Relaxed structures: P63/mmc CuScO2(11-20) on I-42d CuGaS2(101)

1 cell of CuScO2(11-20) on 2 of CuGaS2(101), with [1-100] along [010]; the film is strained by +3.1% and −4.6% in the plane and +0.4% along its normal. The learned potential PET-MAD placed the film on the substrate, for up to three pairs of terminations. DFT then relaxed up to 6 Å on each side of the interface, with the rest of the substrate held and the rest of the film rigid, and the same atoms of each slab alone.

The interface (44 Cu, 20 Ga, 48 O, 40 S and 24 Sc atoms), relaxed in r2SCAN+rVV10:
176
Lattice="5.3055 0 0 0 11.7306 0 0 0 56" pbc="T T F"
S 3.659 1.563 7.224
S 1.006 7.428 7.224
Cu 5.232 0.267 7.778
Cu 2.58 6.132 7.778
Cu 5.001 2.854 8.431
Cu 2.348 8.719 8.431
S 4.074 4.95 8.73
S 1.421 10.816 8.73
Ga 2.738 0.956 9.181
Ga 0.085 6.821 9.181
S 1.361 2.685 9.887
S 4.013 8.55 9.887
Ga 2.645 4.486 10.476
Ga 5.298 10.351 10.476
S 3.971 0.38 11.061
S 1.318 6.245 11.061
Cu 0.001 2.138 11.638
Cu 2.654 8.004 11.638
S 3.982 3.899 12.238
S 1.329 9.764 12.238
Cu 0 5.665 12.829
Cu 2.653 11.53 12.829
S 1.326 1.565 13.418
S 3.979 7.43 13.418
Ga 2.653 3.332 14.012
Ga 0 9.197 14.012
S 1.324 5.098 14.603
S 3.977 10.964 14.603
Ga 0 0.999 15.195
Ga 2.653 6.865 15.195
S 3.979 2.767 15.789
S 1.326 8.632 15.789
Cu 0 4.532 16.378
Cu 2.653 10.397 16.378
S 1.329 0.433 16.969
S 3.982 6.298 16.969
Cu 2.653 2.199 17.561
Cu 0 8.065 17.561
S 1.326 3.964 18.15
S 3.979 9.83 18.15
Ga 2.653 5.732 18.744
Ga 0 11.597 18.744
S 3.977 1.633 19.335
S 1.324 7.498 19.335
Ga 0 3.399 19.927
Ga 2.653 9.264 19.927
S 3.979 5.166 20.52
S 1.326 11.032 20.52
Cu 2.653 1.066 21.11
Cu 0 6.931 21.11
S 1.329 2.832 21.701
S 3.982 8.698 21.701
Cu 2.653 4.599 22.293
Cu 0 10.464 22.293
S 3.979 0.499 22.882
S 1.326 6.364 22.882
Ga 0 2.266 23.476
Ga 2.653 8.131 23.476
S 3.977 4.032 24.067
S 1.324 9.898 24.067
Ga 0.01 5.796 24.657
Ga 2.649 11.665 24.655
S 1.308 1.693 25.248
S 3.993 7.561 25.253
Cu 2.629 3.451 25.812
Cu 0.001 9.338 25.848
S 1.344 5.227 26.427
S 3.982 11.108 26.424
Cu 5.261 1.172 27.014
Cu 2.705 6.965 27.051
S 1.428 8.777 27.547
S 3.878 2.881 27.628
Ga 5.274 4.622 28.143
Ga 2.691 10.551 28.229
S 1.261 0.558 28.767
S 4.115 6.491 28.824
Ga 2.591 2.283 29.443
Ga 0.238 8.24 29.369
S 1.073 3.943 29.975
S 4.026 9.892 29.959
O 1.158 7.538 30.923
O 3.45 1.629 31.012
Sc 5.185 0.308 31.205
Sc 5.048 6.007 31.311
Cu 1.51 9.283 31.485
O 1.537 11.087 31.581
Cu 3.542 3.397 31.67
O 3.339 5.193 31.679
O 0.656 1.667 32.656
O 4.234 7.521 32.678
Sc 2.469 0.641 32.768
Sc 2.422 6.57 32.763
Cu 4.235 9.392 32.822
Cu 0.682 3.517 32.895
O 4.239 11.28 32.861
O 0.699 5.389 32.963
Sc 5.118 0.728 34.39
O 3.328 1.816 34.36
Cu 3.31 3.677 34.384
Sc 5.065 6.618 34.414
O 1.559 7.687 34.365
Cu 1.574 9.539 34.373
O 3.282 5.548 34.455
O 1.6 11.399 34.452
Sc 2.453 0.788 35.997
O 0.655 1.853 35.976
Cu 0.654 3.706 35.985
O 0.64 5.561 36.022
Sc 2.426 6.644 35.999
O 4.222 7.725 35.992
Cu 4.224 9.576 35.995
O 4.238 11.429 36.011
Sc 5.093 0.793 37.606
O 3.308 1.865 37.606
Cu 3.31 3.725 37.604
O 3.306 5.584 37.604
Sc 5.093 6.657 37.604
O 1.573 7.73 37.604
Cu 1.571 9.59 37.604
O 1.573 11.45 37.606
Sc 2.44 0.793 39.218
O 0.655 1.865 39.218
Cu 0.657 3.725 39.217
O 0.653 5.584 39.217
Sc 2.44 6.657 39.217
O 4.226 7.73 39.217
Cu 4.223 9.59 39.217
O 4.226 11.45 39.219
Sc 5.093 0.793 40.831
O 3.308 1.865 40.831
Cu 3.31 3.725 40.83
O 3.306 5.584 40.83
Sc 5.093 6.657 40.83
O 1.573 7.73 40.83
Cu 1.571 9.59 40.83
O 1.573 11.45 40.832
Sc 2.44 0.793 42.444
O 0.655 1.865 42.444
Cu 0.657 3.725 42.443
O 0.653 5.584 42.442
Sc 2.44 6.657 42.443
O 4.226 7.73 42.442
Cu 4.223 9.59 42.443
O 4.226 11.45 42.445
Sc 5.093 0.793 44.057
O 3.308 1.865 44.057
Cu 3.31 3.725 44.056
O 3.306 5.584 44.055
Sc 5.093 6.657 44.055
O 1.573 7.73 44.055
Cu 1.571 9.59 44.056
O 1.573 11.45 44.057
Sc 2.44 0.792 45.615
O 0.655 5.589 45.648
Sc 2.44 6.658 45.614
O 4.225 7.726 45.648
O 0.655 1.861 45.651
Cu 0.666 3.724 45.676
Cu 4.221 9.59 45.676
O 4.225 11.456 45.65
Cu 3.267 3.722 47.196
Cu 1.608 9.588 47.195
Sc 5.092 0.794 47.341
O 3.305 1.87 47.267
O 3.305 5.578 47.262
Sc 5.091 6.655 47.338
O 1.573 7.735 47.264
O 1.572 11.443 47.263
Cu 0.772 3.721 48.612
Cu 4.114 9.587 48.609
Sc 2.438 0.785 48.712
Sc 2.439 6.655 48.711
O 0.784 1.897 48.781
O 0.782 5.545 48.772
O 4.098 7.763 48.776
O 4.098 11.41 48.773

The strained slab of P63/mmc CuScO2(11-20) alone (24 Cu, 48 O and 24 Sc atoms), relaxed in r2SCAN+rVV10:
96
Lattice="5.3055 0 0 0 11.7306 0 0 0 30.72" pbc="T T F"
O 3.442 1.908 6.612
O 3.441 5.552 6.613
O 1.437 7.774 6.612
O 1.439 11.418 6.615
Sc 5.092 0.795 6.676
Sc 5.092 6.663 6.675
Cu 3.437 3.73 6.759
Cu 1.444 9.596 6.761
Sc 2.439 0.801 8.039
Sc 2.439 6.663 8.037
O 0.649 1.879 8.126
O 0.65 5.583 8.127
O 4.228 7.744 8.125
O 4.228 11.448 8.128
Cu 0.605 3.731 8.199
Cu 4.266 9.596 8.199
O 3.307 1.872 9.732
Cu 3.326 3.731 9.697
O 3.308 5.591 9.73
O 1.572 7.737 9.73
Cu 1.557 9.597 9.697
O 1.572 11.457 9.731
Sc 5.092 0.798 9.768
Sc 5.092 6.665 9.767
Sc 2.44 0.798 11.32
O 0.65 1.879 11.337
Cu 0.649 3.731 11.331
O 0.65 5.583 11.335
Sc 2.44 6.664 11.318
O 4.229 7.745 11.336
Cu 4.229 9.597 11.334
O 4.229 11.449 11.338
Sc 5.093 0.799 12.939
O 3.308 1.872 12.939
Cu 3.31 3.731 12.938
O 3.306 5.591 12.938
Sc 5.093 6.663 12.938
O 1.573 7.737 12.938
Cu 1.571 9.597 12.938
O 1.573 11.457 12.94
Sc 2.44 0.799 14.552
O 0.655 1.872 14.552
Cu 0.657 3.731 14.551
O 0.653 5.591 14.551
Sc 2.44 6.663 14.551
O 4.226 7.737 14.55
Cu 4.223 9.597 14.551
O 4.226 11.457 14.553
Sc 5.093 0.799 16.165
O 3.308 1.872 16.165
Cu 3.31 3.731 16.164
O 3.306 5.591 16.163
Sc 5.093 6.663 16.163
O 1.573 7.737 16.163
Cu 1.571 9.597 16.164
O 1.573 11.457 16.166
Sc 2.44 0.799 17.778
O 0.655 1.872 17.778
Cu 0.657 3.731 17.777
O 0.653 5.591 17.776
Sc 2.44 6.663 17.776
O 4.226 7.737 17.776
Cu 4.223 9.597 17.777
O 4.226 11.457 17.778
Sc 5.093 0.799 19.391
O 3.308 1.872 19.391
Cu 3.31 3.731 19.389
O 3.306 5.591 19.389
Sc 5.093 6.663 19.389
O 1.573 7.737 19.389
Cu 1.571 9.597 19.39
O 1.573 11.457 19.391
Sc 2.439 0.799 20.949
Sc 2.439 6.665 20.947
O 0.655 1.868 20.985
Cu 0.665 3.73 21.01
O 0.655 5.596 20.982
O 4.225 7.733 20.982
Cu 4.22 9.597 21.009
O 4.225 11.462 20.984
Cu 3.267 3.729 22.53
Cu 1.607 9.595 22.529
O 3.305 1.877 22.601
O 3.304 5.584 22.596
O 1.573 7.742 22.598
O 1.572 11.45 22.597
Sc 5.092 0.801 22.674
Sc 5.091 6.662 22.672
Cu 0.772 3.728 23.946
Cu 4.114 9.594 23.943
Sc 2.438 0.792 24.046
Sc 2.439 6.662 24.045
O 0.784 1.904 24.114
O 0.781 5.552 24.106
O 4.098 7.77 24.109
O 4.098 11.417 24.107

The interface (44 Cu, 20 Ga, 48 O, 40 S and 24 Sc atoms), relaxed in r2SCAN+rVV10:
176
Lattice="5.3055 0 0 0 11.7306 0 0 0 56" pbc="T T F"
S 3.98 5.031 7.213
S 1.327 10.896 7.213
S 1.266 2.735 8.2
S 3.919 8.601 8.2
Ga 2.272 0.771 8.338
Ga 4.925 6.636 8.338
Ga 2.645 4.394 8.892
Ga 5.298 10.259 8.892
S 4.054 0.371 9.621
S 1.401 6.236 9.621
Cu 0.099 2.175 10.081
Cu 2.752 8.04 10.081
S 3.967 3.873 10.723
S 1.314 9.738 10.723
Cu 5.272 5.646 11.304
Cu 2.62 11.511 11.304
S 1.327 1.569 11.915
S 3.98 7.435 11.915
Ga 2.653 3.332 12.505
Ga 0 9.197 12.505
S 1.324 5.098 13.096
S 3.977 10.964 13.096
Ga 0 0.999 13.688
Ga 2.653 6.865 13.688
S 3.979 2.767 14.281
S 1.326 8.632 14.281
Cu 0 4.532 14.871
Cu 2.653 10.397 14.871
S 1.329 0.433 15.462
S 3.982 6.298 15.462
Cu 2.653 2.199 16.054
Cu 0 8.065 16.054
S 1.326 3.964 16.643
S 3.979 9.83 16.643
Ga 2.653 5.732 17.237
Ga 0 11.597 17.237
S 3.977 1.633 17.828
S 1.324 7.498 17.828
Ga 0 3.399 18.42
Ga 2.653 9.264 18.42
S 3.979 5.166 19.013
S 1.326 11.032 19.013
Cu 2.653 1.066 19.603
Cu 0 6.931 19.603
S 1.329 2.832 20.194
S 3.982 8.698 20.194
Cu 2.653 4.599 20.786
Cu 0 10.464 20.786
S 3.979 0.499 21.375
S 1.326 6.364 21.375
Ga 0 2.266 21.969
Ga 2.653 8.131 21.969
S 3.977 4.032 22.56
S 1.324 9.898 22.56
Ga 0 5.798 23.151
Ga 2.653 11.664 23.151
S 1.326 1.701 23.745
S 3.979 7.566 23.745
Cu 2.653 3.466 24.334
Cu 0 9.331 24.334
S 1.32 5.236 24.92
S 3.991 11.092 24.913
Cu 0.018 1.115 25.522
Cu 2.688 6.96 25.54
S 4.021 2.902 26.057
S 1.325 8.721 26.079
Ga 5.284 4.696 26.695
Ga 2.635 10.493 26.657
S 1.414 0.587 27.243
S 3.89 6.379 27.393
Ga 2.809 2.349 27.895
Ga 0.021 8.107 27.865
S 1.4 4.162 28.405
S 4.025 9.968 28.413
Cu 5.152 0.156 28.754
Cu 2.596 5.928 29.335
Cu 0.677 2.343 29.454
S 3.863 1.71 29.771
S 0.977 7.578 29.791
Cu 2.611 9.062 29.8
O 3.287 5.075 31.161
O 1.487 10.872 31.2
Sc 4.978 3.988 31.299
Sc 5.176 9.675 31.306
Cu 1.487 0.965 31.413
O 1.342 2.813 31.405
Cu 3.43 6.859 31.605
O 3.442 8.688 31.582
Sc 2.345 4.009 32.748
O 0.572 5.111 32.748
O 4.294 10.976 32.742
Cu 4.251 1.103 32.847
O 4.148 2.975 32.837
Sc 2.463 10.012 32.811
Cu 0.628 6.962 32.918
O 0.71 8.818 32.911
Cu 1.519 1.162 34.403
O 1.51 3.017 34.434
Sc 5.028 4.096 34.436
O 3.237 5.154 34.382
Cu 3.279 7.02 34.383
Sc 5.083 9.955 34.445
O 1.566 11.044 34.433
O 3.304 8.887 34.465
Cu 4.195 1.17 36.017
O 4.181 3.024 36.023
Sc 2.394 4.107 36.014
O 0.601 5.179 36.011
Cu 0.62 7.032 36.009
O 0.63 8.883 36.037
Sc 2.42 9.959 36.028
O 4.21 11.049 36.022
Cu 1.538 1.17 37.629
O 1.54 3.03 37.631
Sc 5.06 4.103 37.63
O 3.275 5.176 37.63
Cu 3.277 7.035 37.629
O 3.273 8.895 37.629
Sc 5.06 9.967 37.629
O 1.54 11.04 37.628
Cu 4.19 1.17 39.242
O 4.192 3.03 39.244
Sc 2.407 4.103 39.243
O 0.622 5.176 39.243
Cu 0.624 7.035 39.242
O 0.62 8.895 39.241
Sc 2.407 9.967 39.242
O 4.193 11.04 39.241
Cu 1.538 1.17 40.855
O 1.54 3.03 40.856
Sc 5.06 4.103 40.856
O 3.275 5.176 40.856
Cu 3.277 7.035 40.855
O 3.273 8.895 40.854
Sc 5.06 9.967 40.854
O 1.54 11.04 40.854
Cu 4.19 1.17 42.468
O 4.192 3.03 42.469
Sc 2.407 4.103 42.469
O 0.622 5.176 42.469
Cu 0.624 7.035 42.468
O 0.62 8.895 42.467
Sc 2.407 9.967 42.467
O 4.193 11.04 42.467
Cu 1.538 1.17 44.081
O 1.54 3.03 44.082
Sc 5.06 4.103 44.082
O 3.275 5.176 44.082
Cu 3.277 7.035 44.08
O 3.273 8.895 44.08
Sc 5.06 9.967 44.08
O 1.54 11.04 44.08
Sc 2.406 4.103 45.64
Sc 2.406 9.968 45.638
Cu 4.188 1.17 45.7
O 4.192 3.036 45.675
O 0.622 5.172 45.675
Cu 0.632 7.034 45.7
O 0.622 8.9 45.673
O 4.192 11.037 45.672
Cu 1.575 1.168 47.219
Cu 3.234 7.033 47.221
O 1.539 3.023 47.288
O 3.272 5.181 47.292
O 3.272 8.888 47.287
O 1.54 11.046 47.289
Sc 5.059 4.105 47.365
Sc 5.058 9.966 47.363
Cu 4.08 1.167 48.634
Cu 0.739 7.031 48.636
Sc 2.405 4.096 48.737
Sc 2.406 9.966 48.736
O 4.065 2.99 48.798
O 0.751 5.208 48.805
O 0.749 8.856 48.797
O 4.065 11.074 48.8
